Relaxed point defects in BiAg3Cl6 (R-3)

Each is one defect in a periodic cell, named by the atoms that it adds and removes. Nearby atoms may have rearranged, and its site needn't be the most stable one. Unless it was free, the lattice is the bulk crystal's, which may come from another functional.

Pb in place of one Bi atom (Ag15Bi4Cl30Pb, charge -1), loosely relaxed in r2SCAN:
50
Lattice="0 -8.0503 -6.1378 10.4577 -6.0377 0 -3.4859 -10.0629 6.1378" pbc="T T T"
Ag 7.031 -12.117 -5.768
Cl 5.848 -10.007 -4.689
Cl 2.477 -8.283 -4.652
Cl 9.055 -16.127 -4.629
Cl 5.726 -14.138 -4.568
Cl 2.393 -12.125 -4.592
Cl 9.435 -11.871 -4.618
Ag 6.94 -16.148 -3.062
Ag 3.571 -10.086 -3.077
Cl 4.724 -16.19 -1.553
Cl 8.18 -18.083 -1.457
Cl 8.02 -14.112 -1.491
Cl 1.131 -14.005 -1.542
Cl 4.687 -11.982 -1.534
Cl 1.287 -10.133 -1.46
Cl 8.09 -10.148 -1.523
Cl 1.229 -6.039 -1.499
Cl 4.598 -8.08 -1.421
Ag 3.509 -14.11 -0.363
Ag 6.969 -20.184 -0.337
Ag -0.022 -8.069 -0.336
Ag 7.011 -7.997 -0.317
Bi 3.497 -18.131 -0.051
Bi 0.016 -12.098 -0.01
Bi 6.953 -12.057 -0.006
Bi 3.48 -6.026 0.035
Ag -0.043 -16.162 0.301
Ag 6.995 -16.088 0.329
Ag 0.007 -3.968 0.313
Ag 3.461 -10.048 0.35
Cl 2.374 -16.077 1.404
Cl -1.201 -6.068 1.442
Cl 5.738 -18.119 1.484
Cl -1.119 -14.003 1.497
Cl 5.683 -14.028 1.451
Cl 2.277 -12.174 1.518
Cl 5.839 -10.146 1.532
Cl -1.046 -10.049 1.475
Cl 2.252 -7.968 1.544
Ag 0.036 -8.006 3.047
Ag 6.971 -20.132 3.06
Ag 3.398 -14.067 3.06
Cl 4.494 -15.873 4.635
Cl -2.457 -12.29 4.595
Cl 4.578 -12.027 4.578
Cl 1.253 -10.019 4.556
Cl -2.082 -8.031 4.608
Cl 1.125 -14.145 4.671
Ag -0.056 -12.037 5.753
Pb -3.484 -10.069 6.126

Pb in place of one Bi atom (Ag15Bi4Cl30Pb, charge +1), relaxed in r2SCAN:
50
Lattice="0 -8.0503 -6.1378 10.4577 -6.0377 0 -3.4859 -10.0629 6.1378" pbc="T T T"
Ag 7.074 -12.089 -5.755
Cl 9.016 -16.023 -4.65
Cl 5.834 -10.051 -4.696
Cl 2.468 -8.376 -4.676
Cl 5.677 -14.143 -4.602
Cl 2.351 -12.118 -4.599
Cl 9.498 -11.865 -4.624
Ag 6.936 -16.173 -3.084
Ag 3.622 -10.095 -3.078
Cl 4.611 -12.017 -1.581
Cl 8.258 -18.05 -1.484
Cl 4.809 -16.236 -1.533
Cl 8.002 -14.111 -1.503
Cl 1.163 -14.043 -1.517
Cl 8.103 -10.084 -1.493
Cl 1.147 -5.956 -1.506
Cl 1.321 -10.126 -1.427
Cl 4.567 -8.113 -1.405
Ag 7.037 -20.175 -0.447
Ag -0.039 -8.068 -0.38
Ag 3.53 -14.125 -0.319
Ag 6.946 -7.942 -0.243
Bi 3.552 -18.155 -0.051
Bi 6.934 -12.046 -0.052
Bi 0.04 -12.108 0.034
Bi 3.421 -6.003 0.035
Ag 0.027 -16.214 0.23
Ag 3.441 -10.032 0.302
Ag 7.01 -16.085 0.37
Ag -0.065 -3.98 0.426
Cl 2.407 -16.042 1.389
Cl 5.648 -14.023 1.41
Cl 5.831 -18.197 1.494
Cl -1.138 -14.075 1.475
Cl 5.812 -10.111 1.498
Cl -1.03 -10.049 1.493
Cl 2.167 -7.921 1.513
Cl -1.286 -6.102 1.464
Cl 2.364 -12.138 1.574
Ag 6.97 -20.126 3.064
Ag 3.345 -14.059 3.069
Ag 0.042 -7.979 3.066
Cl -2.516 -12.295 4.612
Cl 4.623 -12.042 4.583
Cl 1.296 -10.015 4.584
Cl -2.039 -8.134 4.628
Cl 4.498 -15.78 4.656
Cl 1.128 -14.112 4.676
Ag -0.097 -12.069 5.746
Pb 6.971 -16.106 6.123

Pb in place of one Bi atom (Ag15Bi4Cl30Pb, atomic moments summing to 0.9 μB), loosely relaxed in r2SCAN:
50
Lattice="0 -8.0503 -6.1378 10.4577 -6.0377 0 -3.4859 -10.0629 6.1378" pbc="T T T"
Ag 7.045 -12.095 -5.77
Cl 9.023 -16.088 -4.653
Cl 5.8 -10.038 -4.711
Cl 2.474 -8.316 -4.675
Cl 5.693 -14.145 -4.588
Cl 2.371 -12.12 -4.602
Cl 9.456 -11.827 -4.623
Ag 6.931 -16.154 -3.068
Ag 3.558 -10.098 -3.079
Ag 10.451 -10.046 -3.06
Cl 4.737 -16.209 -1.55
Cl 8.198 -18.068 -1.482
Cl 8.006 -14.132 -1.504
Cl 1.127 -14.031 -1.539
Cl 4.65 -11.98 -1.55
Cl 1.299 -10.122 -1.454
Cl 8.104 -10.119 -1.52
Cl 1.177 -5.99 -1.513
Cl 4.589 -8.085 -1.439
Ag 6.989 -20.182 -0.422
Ag 3.511 -14.118 -0.368
Ag -0.026 -8.06 -0.34
Ag 6.977 -7.98 -0.302
Pb 6.97 -24.146 0
Bi 3.514 -18.132 -0.041
Bi 0.021 -12.097 0.004
Bi 6.943 -12.061 -0.023
Bi 3.455 -6.018 0.018
Ag -0.015 -16.166 0.274
Ag 6.995 -16.094 0.333
Ag 3.454 -10.041 0.347
Ag -0.029 -3.975 0.349
Cl 2.375 -16.068 1.416
Cl 5.664 -14.03 1.444
Cl 5.784 -18.152 1.503
Cl -1.149 -14.024 1.485
Cl 2.307 -12.178 1.526
Cl 5.838 -10.124 1.525
Cl -1.038 -10.036 1.481
Cl 2.242 -7.941 1.527
Cl -1.223 -6.095 1.457
Ag 0.045 -8.004 3.046
Ag 3.378 -14.069 3.055
Cl -2.471 -12.276 4.597
Cl 4.587 -12.031 4.566
Cl 1.278 -9.999 4.562
Cl -2.065 -8.083 4.618
Cl 4.491 -15.82 4.658
Cl 1.135 -14.124 4.666
Ag -0.066 -12.049 5.755
